Relaxed surfaces of ThRu3 (Pmma)

Miller indices refer to the conventional cell with roughly a = 3.9 Å, b = 3.9 Å, c = 19.1 Å. A slab's termination, or an adsorbate's site, needn't be the most stable one. Unless it was free, the lattice is the bulk crystal's, which may come from another functional.

A (001) slab (12 Ru and 4 Th atoms), relaxed in r2SCAN with the first 8 atoms held:
16
Lattice="3.842 0 0 0 3.8562 0 0 0 32.322" pbc="T T F"
Ru 1.921 0.964 12.137
Ru 0 2.892 12.121
Ru 0 0.964 14.202
Ru 1.921 2.892 14.186
Ru 1.921 0.964 15.867
Ru 0 2.892 15.873
Ru 1.921 2.892 17.996
Th 0 0.964 18.513
Th 0 2.892 7.823
Ru 1.921 0.964 8.364
Ru 0 0.964 10.447
Ru 1.921 2.892 10.452
Th 1.921 2.892 21.299
Ru 0 0.964 21.82
Ru 0 2.892 23.983
Th 1.921 0.964 24.518

A (113) slab (60 Ru and 20 Th atoms), relaxed in r2SCAN:
80
Lattice="5.4435 0 0 2.6916 21.1196 0 0 0 28.1972" pbc="T T F"
Ru 7.523 18.012 7.999
Th 4.6 18.39 8.018
Ru 3.332 15.532 8.552
Ru 6.167 15.569 8.563
Ru 0.416 2.786 8.851
Th 3.513 3.372 8.938
Ru 4.755 13.413 9.047
Th 7.423 20.864 8.981
Ru 2.022 13.402 9.064
Ru 1.926 0.232 9.23
Ru 3.386 11.074 9.507
Ru 6.12 11.076 9.496
Ru 2.054 8.923 9.932
Ru 4.732 8.923 9.932
Th 6.122 6.061 9.957
Ru 3.411 6.485 10.218
Ru 4.739 16.841 10.488
Th 7.449 17.442 10.643
Ru 3.386 14.448 10.88
Ru 6.116 14.445 10.883
Ru 3.333 1.786 11.231
Ru 2.027 12.294 11.418
Ru 4.759 12.314 11.407
Th 0.643 2.317 11.462
Th 4.703 19.901 11.556
Ru 3.387 9.934 11.821
Ru 6.121 9.903 11.808
Ru 7.425 20.385 11.813
Ru 2.032 7.795 12.355
Ru 4.752 7.799 12.353
Th 3.377 4.853 12.469
Ru 6.11 5.323 12.749
Ru 2.025 15.822 13.001
Th 4.748 16.312 13.203
Ru 3.389 13.347 13.371
Ru 6.113 13.345 13.376
Ru 0.673 0.755 13.875
Ru 4.744 11.246 13.928
Ru 2.034 11.26 13.918
Th 3.393 1.247 14.01
Th 7.473 18.821 14.188
Ru 3.389 8.808 14.28
Ru 6.122 8.822 14.269
Ru 4.751 19.313 14.322
Ru 2.034 6.72 14.826
Ru 4.754 6.722 14.822
Th 0.676 3.756 14.994
Ru 3.399 4.245 15.196
Ru 4.757 14.744 15.449
Th 2.046 15.215 15.728
Ru 3.392 12.273 15.843
Ru 6.114 12.268 15.844
Ru 2.036 10.133 16.376
Ru 4.746 10.165 16.389
Ru 6.133 20.802 16.384
Th 0.721 0.166 16.641
Th 4.781 17.75 16.735
Ru 3.397 7.773 16.779
Ru 6.108 7.753 16.79
Ru 7.534 18.282 16.966
Ru 2.037 5.62 17.317
Ru 4.751 5.623 17.314
Th 3.418 2.625 17.554
Ru 0.684 3.226 17.709
Ru 2.013 13.583 17.979
Th 4.745 14.006 18.24
Ru 3.37 11.144 18.265
Ru 6.135 11.144 18.266
Ru 2.038 8.993 18.69
Ru 4.747 8.992 18.701
Ru 3.497 19.835 18.967
Ru 3.401 6.665 19.133
Ru 6.112 6.655 19.15
Th 6.136 20.323 19.216
Th 7.354 16.695 19.259
Ru 5.007 17.281 19.346
Ru 2.091 4.536 19.646
Ru 4.699 4.499 19.634
Th 0.823 1.678 20.18
Ru 3.344 2.055 20.199

A (113) slab (60 Ru and 20 Th atoms), relaxed in r2SCAN with the first 30 atoms held:
80
Lattice="5.4435 0 0 2.6916 21.1196 0 0 0 27.568" pbc="T T F"
Th 6.106 5.888 11.62
Ru 3.385 6.364 11.82
Ru 4.73 16.86 11.793
Th 7.452 17.337 11.993
Ru 3.375 14.376 12.228
Ru 6.096 14.371 12.225
Ru 2.019 12.293 12.83
Ru 4.74 12.308 12.836
Ru 3.395 1.812 12.863
Th 0.673 2.276 13.057
Th 4.73 19.896 13.066
Ru 3.385 9.878 13.293
Ru 6.106 9.863 13.287
Ru 7.452 20.36 13.261
Ru 2.029 7.796 13.896
Ru 4.75 7.801 13.898
Th 3.395 4.835 14.13
Ru 6.116 5.312 14.33
Ru 2.019 15.808 14.303
Th 4.74 16.284 14.503
Ru 3.385 13.318 14.735
Ru 6.106 13.324 14.738
Ru 4.75 11.241 15.34
Ru 2.029 11.256 15.347
Ru 0.683 0.759 15.373
Th 3.405 1.223 15.568
Th 7.462 18.844 15.576
Ru 3.395 8.811 15.797
Ru 6.116 8.826 15.803
Ru 4.74 19.308 15.771
Ru 3.055 4.105 7.898
Ru 2.011 14.177 7.935
Th 1.744 1.298 8.025
Th 0.705 4.713 7.962
Ru 4.735 14.204 7.972
Ru 4.865 1.975 8.18
Ru 3.377 12.055 8.464
Ru 6.092 12.054 8.474
Ru 1.99 9.896 8.933
Ru 4.768 9.883 8.927
Th 3.326 7.115 9.004
Ru 6.095 7.495 9.257
Ru 7.513 17.834 9.329
Th 4.623 18.313 9.418
Ru 3.356 15.438 9.715
Ru 6.116 15.453 9.714
Ru 4.73 13.338 10.298
Ru 2.022 13.357 10.292
Th 7.388 20.946 10.394
Ru 0.675 2.933 10.451
Ru 2.015 0.275 10.591
Th 3.374 3.454 10.563
Ru 3.39 10.887 10.806
Ru 6.09 10.907 10.823
Ru 2.022 8.819 11.394
Ru 4.741 8.81 11.397
Ru 2.032 6.729 16.415
Ru 4.753 6.735 16.412
Th 0.682 3.708 16.621
Ru 3.41 4.321 16.799
Ru 4.721 14.829 16.889
Th 2.003 15.265 17.138
Ru 6.123 12.246 17.274
Ru 3.378 12.259 17.267
Ru 2.029 10.124 17.788
Ru 4.75 10.136 17.777
Ru 6.077 20.909 17.872
Th 4.625 17.841 18.086
Th 0.641 0.245 18.166
Ru 3.391 7.778 18.243
Ru 6.109 7.8 18.214
Ru 7.657 18.4 18.205
Ru 1.964 5.63 18.716
Ru 4.8 5.637 18.728
Th 3.273 2.73 19.178
Ru 0.715 3.138 19.213
Ru 2.017 13.389 19.296
Ru 3.408 11.243 19.638
Ru 6.086 11.218 19.648
Th 4.761 13.813 19.594

A (112) slab (48 Ru and 16 Th atoms), relaxed in r2SCAN:
64
Lattice="5.4435 0 0 -0.0201 20.2237 0 0 0 25.3546" pbc="T T F"
Ru 0.667 10.51 8.074
Ru 3.39 10.505 8.078
Ru 4.702 16.48 8.243
Th 2.136 16.879 8.206
Ru 0.444 2.274 8.442
Th 3.519 2.826 8.472
Ru 2.044 8.456 8.73
Ru 4.738 8.463 8.727
Th 4.769 19.506 8.9
Ru 0.603 14.105 9.017
Ru 3.45 14.093 9.015
Th 0.678 5.598 9.131
Ru 2.021 20.008 9.103
Ru 3.403 6.068 9.349
Ru 2.026 12.029 9.641
Ru 4.752 12.007 9.701
Ru 0.674 9.644 10.48
Ru 3.388 9.666 10.493
Ru 2.011 15.619 10.767
Th 4.739 16.264 10.894
Ru 3.335 1.566 10.962
Th 0.64 2.12 11.101
Ru 2.032 7.637 11.29
Ru 4.755 7.642 11.286
Ru 0.667 13.293 11.473
Ru 3.386 13.307 11.47
Th 2.015 18.838 11.549
Ru 4.746 19.362 11.715
Th 3.374 4.752 11.783
Ru 0.662 5.237 12.019
Ru 2.035 11.309 12.312
Ru 4.743 11.282 12.321
Ru 0.681 8.942 13.034
Ru 3.389 8.915 13.043
Ru 4.761 14.986 13.336
Ru 0.677 0.862 13.639
Th 2.049 15.471 13.571
Th 3.408 1.385 13.806
Ru 2.037 6.917 13.884
Ru 4.756 6.931 13.882
Ru 0.668 12.582 14.068
Ru 3.391 12.587 14.065
Th 4.783 18.103 14.254
Ru 2.088 18.658 14.392
Th 0.684 3.96 14.46
Ru 3.413 4.605 14.588
Ru 2.035 10.558 14.861
Ru 4.749 10.58 14.874
Ru 0.671 8.217 15.654
Ru 3.397 8.195 15.714
Ru 2.02 14.155 16.006
Th 4.745 14.626 16.224
Ru 3.402 0.216 16.251
Ru 1.973 6.13 16.34
Ru 4.821 6.119 16.338
Th 0.655 0.718 16.455
Ru 0.686 11.761 16.627
Ru 3.379 11.768 16.625
Th 1.904 17.397 16.882
Ru 4.979 17.95 16.912
Th 3.287 3.345 17.149
Ru 0.721 3.744 17.111
Ru 2.033 9.718 17.276
Ru 4.756 9.714 17.281

A (111) slab (48 Ru and 16 Th atoms), relaxed in r2SCAN:
64
Lattice="5.4435 0 0 2.7117 19.6666 0 0 0 25.805" pbc="T T F"
Ru 2.083 7.267 8.037
Ru 4.759 7.3 8.028
Ru 3.174 1.315 8.43
Th 0.793 1.818 8.421
Ru 2.044 10.944 8.508
Ru 4.762 10.9 8.481
Th 3.404 4.623 8.685
Ru 6.12 5.209 8.872
Th 2.137 15.284 8.855
Ru 4.739 14.879 8.956
Th 4.796 18.05 9.243
Ru 6.146 8.98 9.409
Ru 7.477 18.612 9.361
Ru 3.396 8.921 9.46
Ru 3.427 12.592 9.836
Ru 6.109 12.598 9.83
Ru 2.036 6.991 10.547
Ru 4.781 7.004 10.54
Ru 0.621 0.937 11.042
Ru 2.044 10.771 11.037
Ru 4.78 10.787 11.035
Th 3.366 1.495 11.101
Th 0.662 4.196 11.479
Ru 3.393 4.734 11.563
Ru 2.045 14.504 11.593
Th 4.773 15.059 11.617
Th 7.496 17.747 11.913
Ru 4.782 18.291 12.036
Ru 3.408 8.527 12.117
Ru 6.127 8.513 12.115
Ru 3.402 12.256 12.586
Ru 6.139 12.254 12.589
Ru 2.036 6.659 13.217
Ru 4.774 6.657 13.219
Ru 2.048 10.4 13.69
Ru 4.767 10.386 13.688
Ru 3.393 0.622 13.769
Th 0.679 1.166 13.892
Th 3.402 3.854 14.188
Ru 0.687 4.41 14.213
Ru 4.782 14.179 14.242
Th 2.07 14.717 14.326
Th 4.809 17.418 14.704
Ru 3.395 8.126 14.77
Ru 6.131 8.142 14.768
Ru 7.554 17.977 14.763
Ru 3.394 11.91 15.265
Ru 6.139 11.922 15.258
Ru 2.066 6.315 15.975
Ru 4.748 6.322 15.969
Ru 4.779 9.992 16.345
Ru 0.698 0.301 16.444
Ru 2.029 9.934 16.396
Th 3.38 0.864 16.562
Ru 3.436 4.034 16.849
Th 0.594 3.629 16.95
Ru 2.056 13.704 16.933
Th 4.771 14.291 17.12
Ru 3.413 8.014 17.324
Ru 6.132 7.969 17.297
Th 7.383 17.095 17.384
Ru 5.002 17.599 17.375
Ru 3.417 11.613 17.777
Ru 6.092 11.646 17.768

A (110) slab (48 Ru and 16 Th atoms), relaxed in r2SCAN:
64
Lattice="5.4435 0 0 0 19.4774 0 0 0 25.1461" pbc="T T F"
Ru 4.804 7.067 7.949
Th 4.659 15.028 7.911
Th 2.05 17.66 7.928
Ru 2.029 7.073 7.951
Ru 2.041 10.701 8.021
Ru 4.771 10.742 8.044
Ru 2.029 14.692 8.047
Ru 4.568 18.146 8.015
Th 0.681 4.463 8.89
Ru 0.772 0.948 9.042
Th 3.336 1.489 9.001
Ru 3.416 5.117 9.011
Ru 3.422 8.885 9.145
Ru 0.685 8.845 9.207
Ru 0.706 12.525 9.19
Ru 3.39 12.521 9.186
Ru 2.068 7.048 10.478
Ru 4.768 7.04 10.483
Ru 4.77 10.846 10.583
Ru 2.053 10.864 10.581
Th 4.714 17.785 10.641
Th 2.012 15.134 10.719
Ru 1.988 18.356 10.678
Ru 4.748 14.588 10.766
Th 0.715 1.623 11.667
Th 3.439 4.345 11.688
Ru 0.716 4.885 11.698
Ru 3.477 1.106 11.753
Ru 0.7 8.735 11.886
Ru 3.421 8.719 11.88
Ru 0.68 12.482 11.972
Ru 3.424 12.484 11.973
Ru 2.072 6.996 13.174
Ru 4.771 6.994 13.173
Ru 2.052 10.742 13.26
Ru 4.774 10.758 13.266
Ru 2.036 14.592 13.448
Ru 4.718 18.371 13.393
Th 4.757 15.133 13.458
Th 2.037 17.854 13.479
Th 0.74 4.344 14.427
Ru 3.447 4.889 14.381
Ru 0.764 1.121 14.468
Th 3.481 1.692 14.506
Ru 0.699 8.613 14.565
Ru 3.426 8.631 14.563
Ru 0.684 12.43 14.668
Ru 3.428 12.437 14.663
Ru 2.067 10.632 15.939
Ru 2.046 6.953 15.956
Ru 4.806 6.956 15.96
Ru 4.773 10.592 16.001
Ru 4.779 14.36 16.135
Th 4.86 17.989 16.145
Ru 1.98 18.53 16.104
Th 2.071 15.014 16.257
Ru 3.627 1.331 17.131
Ru 0.723 4.785 17.099
Ru 3.425 8.736 17.102
Ru 0.711 8.776 17.125
Th 0.702 1.817 17.218
Th 3.537 4.45 17.235
Ru 0.723 12.405 17.195
Ru 3.392 12.411 17.197

A (123) slab (84 Ru and 28 Th atoms), relaxed in r2SCAN:
112
Lattice="8.6165 0 0 -1.7386 20.1489 0 0 0 27.2729" pbc="T T F"
Ru 1.936 3.985 7.994
Ru 2.607 9.893 8.286
Ru 0.886 11.809 8.415
Ru 0.052 6.055 8.471
Th -0.754 13.895 8.492
Ru 6.449 19.989 8.496
Th 1.79 0.937 8.558
Th 4.286 3.79 8.638
Ru 6.945 8.106 8.727
Th 2.029 17.478 8.673
Ru 5.099 10.081 9.019
Ru 2.529 6.352 9.201
Ru 3.402 12.07 9.261
Ru 6.694 4.56 9.367
Ru 1.882 14.36 9.393
Ru 4.229 18.392 9.427
Ru 0.893 8.289 9.502
Ru 4.285 0.54 9.649
Ru -0.893 10.403 9.651
Ru 5.202 6.629 9.839
Ru 6.002 12.272 10.001
Th 4.346 15.036 10.08
Th 6.784 1.329 10.194
Ru 3.512 8.482 10.192
Th 6.966 17.971 10.169
Th 0.862 4.084 10.449
Ru 1.695 10.662 10.527
Ru 7.772 6.849 10.72
Ru 0.827 18.681 10.714
Ru -0.012 12.529 10.845
Ru 6.844 14.836 10.934
Ru 6.034 8.707 11.048
Ru 0.705 0.91 11.055
Ru 3.49 4.855 11.317
Ru 4.291 10.935 11.345
Ru 1.724 7.063 11.534
Ru 2.588 12.822 11.653
Th 0.864 15.562 11.685
Th 3.408 1.677 11.921
Ru 0.002 8.967 11.892
Th 3.45 18.463 11.989
Th 6.056 4.53 12.124
Ru 6.894 11.132 12.138
Ru 4.319 7.318 12.326
Ru 5.172 13.039 12.479
Ru 2.572 9.178 12.696
Ru 3.461 15.324 12.792
Ru 6.066 19.22 12.759
Ru -0.006 5.283 12.903
Ru 0.882 11.378 13.003
Ru 6.122 1.422 13.059
Ru 6.897 7.522 13.177
Ru -0.881 13.28 13.278
Th 6.023 16.062 13.4
Ru 5.166 9.403 13.522
Th -0.049 18.917 13.583
Th 0.023 2.112 13.69
Ru 3.425 11.626 13.751
Th 2.568 4.967 13.873
Ru 0.855 7.75 13.995
Ru 1.694 13.508 14.096
Ru 2.469 19.607 14.214
Ru 7.709 9.651 14.27
Ru -0.019 15.746 14.369
Ru 2.525 1.81 14.514
Ru 5.13 5.706 14.481
Ru 6.019 11.851 14.577
Ru 3.419 7.99 14.794
Ru 4.272 13.711 14.947
Ru 1.697 9.897 15.134
Th 2.535 16.499 15.149
Th 5.141 2.566 15.284
Ru -0.027 12.062 15.381
Th 5.183 19.352 15.352
Th 7.727 5.467 15.588
Ru 6.003 8.207 15.62
Ru 6.867 13.966 15.738
Ru 4.3 10.094 15.928
Ru 5.101 16.174 15.956
Ru 2.557 12.322 16.225
Ru -0.73 20.119 16.218
Ru 1.747 6.193 16.339
Ru -0.014 8.5 16.428
Ru 7.764 2.348 16.559
Ru 0.819 14.181 16.553
Ru 6.896 10.367 16.746
Th -0.888 16.945 16.824
Th 1.626 3.059 17.104
Ru 5.079 12.547 17.081
Th 1.807 19.7 17.079
Th 4.245 5.994 17.193
Ru 2.589 8.757 17.272
Ru 3.389 14.4 17.434
Ru 6.045 0.341 17.624
Ru 0.867 10.626 17.622
Ru 4.362 2.637 17.846
Ru -0.919 12.741 17.771
Ru 6.709 6.669 17.879
Ru 1.897 16.469 17.906
Ru 5.189 8.959 18.012
Ru 6.062 14.677 18.072
Ru 3.493 10.948 18.253
Ru 1.646 12.924 18.546
Th 6.562 3.551 18.6
Th 4.305 17.239 18.635
Th 6.801 20.092 18.715
Ru 2.142 1.041 18.777
Th 0.728 7.135 18.781
Ru -0.078 14.974 18.802
Ru 7.705 9.22 18.858
Ru 5.984 11.136 18.987
Ru 6.655 17.044 19.279
